Relaxed crystal structures

TiIrO4 (P-3m1), relaxed in r2SCAN:
{"group": "P-3m1", "cell": {"a": 3.047, "c": 10.298}, "sites": [["Ti", "1a", 0, 0, 0], ["Ir", "1b", 0, 0, 0.5], ["O", "2d", "1/3", "2/3", 0.0898], ["O", "2d", "1/3", "2/3", 0.4088]]}

TiIrO4 (Pc), relaxed in r2SCAN:
{"group": "Pc", "cell": {"a": 5.516, "b": 4.612, "c": 5.475, "beta": 114.14}, "sites": [["Ti", "2a", 0, 0.242, 0], ["Ir", "2a", 0.4925, 0.2541, 0.4666], ["O", "2a", 0.1345, 0.459, 0.3157], ["O", "2a", 0.3388, 0.0474, 0.11], ["O", "2a", 0.6461, 0.446, 0.822], ["O", "2a", 0.8434, 0.0526, 0.6319]]}

TiIrO4 (Pc), no spin, relaxed in r2SCAN:
{"group": "Pc", "cell": {"a": 5.531, "b": 4.603, "c": 5.47, "beta": 114.28}, "sites": [["Ti", "2a", 0, 0.242, 0], ["Ir", "2a", 0.4926, 0.2536, 0.4668], ["O", "2a", 0.1345, 0.4603, 0.3153], ["O", "2a", 0.3406, 0.0475, 0.1126], ["O", "2a", 0.6451, 0.446, 0.8201], ["O", "2a", 0.8444, 0.0513, 0.6325]]}

TiIrO4 (Cmmm), relaxed in r2SCAN:
{"group": "Cmmm", "cell": {"a": 6.422, "b": 6.424, "c": 39.738}, "sites": [["Ti", "2a", 0, 0, 0], ["Ti", "4l", 0, 0.5, 0.0375], ["Ti", "4k", 0, 0, 0.0748], ["Ti", "4l", 0, 0.5, 0.1126], ["Ti", "4k", 0, 0, 0.1496], ["Ti", "4l", 0, 0.5, 0.1877], ["Ti", "4k", 0, 0, 0.2243], ["Ir", "4l", 0, 0.5, 0.2639], ["Ir", "4k", 0, 0, 0.3022], ["Ir", "4l", 0, 0.5, 0.3423], ["Ir", "4k", 0, 0, 0.3815], ["Ir", "4l", 0, 0.5, 0.4211], ["Ir", "4k", 0, 0, 0.4605], ["Ir", "2c", 0.5, 0, 0.5], ["O", "4g", 0.3042, 0, 0], ["O", "8n", 0, 0.1958, 0.0375], ["O", "8o", 0.3042, 0, 0.0749], ["O", "8n", 0, 0.1957, 0.1124], ["O", "8o", 0.3043, 0, 0.1499], ["O", "8n", 0, 0.1956, 0.1873], ["O", "8o", 0.3022, 0, 0.2247], ["O", "8n", 0, 0.1952, 0.2629], ["O", "8o", 0.3065, 0, 0.3029], ["O", "8n", 0, 0.1927, 0.3421], ["O", "8o", 0.3071, 0, 0.3816], ["O", "8n", 0, 0.1926, 0.421], ["O", "8o", 0.3072, 0, 0.4605], ["O", "4j", 0, 0.1928, 0.5]]}

TiIrO4 (P21/c), relaxed in r2SCAN:
{"group": "P2_1/c", "cell": {"a": 12.134, "b": 4.569, "c": 5.468, "beta": 123.48}, "sites": [["Ir", "4e", 0.1259, -0.0007, -0.0127], ["Ti", "4e", 0.3784, 0.9964, 1.0016], ["O", "4e", 0.0496, 0.8087, 0.1887], ["O", "4e", 0.303, 0.7992, 0.1864], ["O", "4e", 0.2047, 0.1955, 0.7891], ["O", "4e", 0.4522, 0.1962, 0.8048]]}

TiIrO4 (P21/c), relaxed in r2SCAN:
{"group": "P2_1/c", "cell": {"a": 30.642, "b": 4.555, "c": 5.469, "beta": 97.46}, "sites": [["Ir", "4e", 0.0422, -0.0002, 0.8627], ["Ir", "4e", 0.1268, 0.0003, 0.5886], ["Ir", "4e", 0.2111, -0.0004, 0.3159], ["Ti", "4e", 0.2953, -0.003, 0.084], ["Ti", "4e", 0.3768, 0.0031, 0.848], ["Ti", "4e", 0.4591, -0.0022, 0.6167], ["O", "4e", 0.0681, 0.3105, 0.0852], ["O", "4e", 0.0165, 0.6894, 0.6406], ["O", "4e", 0.1524, 0.3095, 0.811], ["O", "4e", 0.101, 0.6902, 0.3655], ["O", "4e", 0.2374, 0.3038, 0.5406], ["O", "4e", 0.1854, 0.6911, 0.0911], ["O", "4e", 0.3201, 0.3031, 0.3142], ["O", "4e", 0.2701, 0.7021, 0.8412], ["O", "4e", 0.4021, 0.302, 0.0826], ["O", "4e", 0.3517, 0.6981, 0.6107], ["O", "4e", 0.4842, 0.3018, 0.8516], ["O", "4e", 0.4337, 0.6981, 0.3797]]}

TiIrO4 (P2/c), relaxed in r2SCAN:
{"group": "P2/c", "cell": {"a": 4.415, "b": 5.548, "c": 5.135, "beta": 90.65}, "sites": [["Ir", "2e", 0, 0.144, 0.25], ["Ti", "2f", 0.5, 0.6442, 0.25], ["O", "4g", 0.234, 0.1167, 0.9153], ["O", "4g", 0.2708, 0.3834, 0.4236]]}

TiIrO4 (I-4m2), relaxed in r2SCAN:
{"group": "I-4m2", "cell": {"a": 3.837, "c": 9.642}, "sites": [["Ti", "2a", 0, 0, 0], ["Ir", "2c", 0, 0.5, 0.25], ["O", "4e", 0, 0, 0.2098], ["O", "4f", 0, 0.5, 0.0382]]}

IrO2 (I41/amd), relaxed in r2SCAN:
{"group": "I4_1/amd", "origin": 2, "cell": {"a": 3.886, "c": 9.575}, "sites": [["Ir", "4a", 0, 0.75, 0.125], ["O", "8e", 0, 0.25, 0.087]]}

PtTiO4 (P21/c), no spin, relaxed in r2SCAN:
{"group": "P2_1/c", "cell": {"a": 30.648, "b": 4.586, "c": 5.466, "beta": 97.46}, "sites": [["Pt", "4e", 0.0423, -0.0001, 0.866], ["Pt", "4e", 0.127, -0.0005, 0.598], ["Pt", "4e", 0.2116, 0.0003, 0.3296], ["Ti", "4e", 0.2954, -0.0035, 0.0746], ["Ti", "4e", 0.3773, 0.0008, 0.8494], ["Ti", "4e", 0.4591, -0.0009, 0.6155], ["O", "4e", 0.0646, 0.3547, 0.0578], ["O", "4e", 0.0201, 0.6451, 0.6744], ["O", "4e", 0.1494, 0.3519, 0.7914], ["O", "4e", 0.1048, 0.6452, 0.4064], ["O", "4e", 0.237, 0.328, 0.5398], ["O", "4e", 0.1893, 0.6486, 0.1366], ["O", "4e", 0.3199, 0.3115, 0.3131], ["O", "4e", 0.272, 0.6803, 0.8594], ["O", "4e", 0.4021, 0.3053, 0.082], ["O", "4e", 0.3525, 0.6932, 0.6169], ["O", "4e", 0.484, 0.3043, 0.8502], ["O", "4e", 0.4342, 0.6955, 0.3826]]}

PtTiO4 (P21/c), no spin, relaxed in r2SCAN:
{"group": "P2_1/c", "cell": {"a": 5.523, "b": 4.607, "c": 5.472, "beta": 112.81}, "sites": [["Pt", "2a", 0, 0, 0], ["Ti", "2d", 0.5, 0, 0.5], ["O", "4e", 0.1593, 0.1906, 0.3585], ["O", "4e", 0.3546, 0.6923, 0.6595]]}

TiIrO4 (P21/c), relaxed in r2SCAN:
{"group": "P2_1/c", "cell": {"a": 30.223, "b": 4.52, "c": 5.494, "beta": 90.27}, "sites": [["Ti", "4e", 0.0406, 0.0014, 0.3263], ["Ti", "4e", 0.122, 0.5023, 0.1763], ["Ti", "4e", 0.2028, 0.0048, 0.3274], ["Ir", "4e", 0.2872, 0.0015, 0.6635], ["Ir", "4e", 0.3722, -0.0002, 0.9973], ["Ir", "4e", 0.4574, 0.0003, 0.3323], ["O", "4e", 0.0131, 0.7296, 0.1183], ["O", "4e", 0.0682, 0.2283, 0.6201], ["O", "4e", 0.0944, 0.7284, 0.8833], ["O", "4e", 0.1492, 0.2317, 0.3862], ["O", "4e", 0.1759, 0.7309, 0.1197], ["O", "4e", 0.2299, 0.2217, 0.6251], ["O", "4e", 0.2598, 0.7031, 0.877], ["O", "4e", 0.3137, 0.1964, 0.9541], ["O", "4e", 0.3458, 0.6963, 0.2055], ["O", "4e", 0.3986, 0.1938, 0.2904], ["O", "4e", 0.4311, 0.6927, 0.5383], ["O", "4e", 0.4837, 0.192, 0.6268]]}
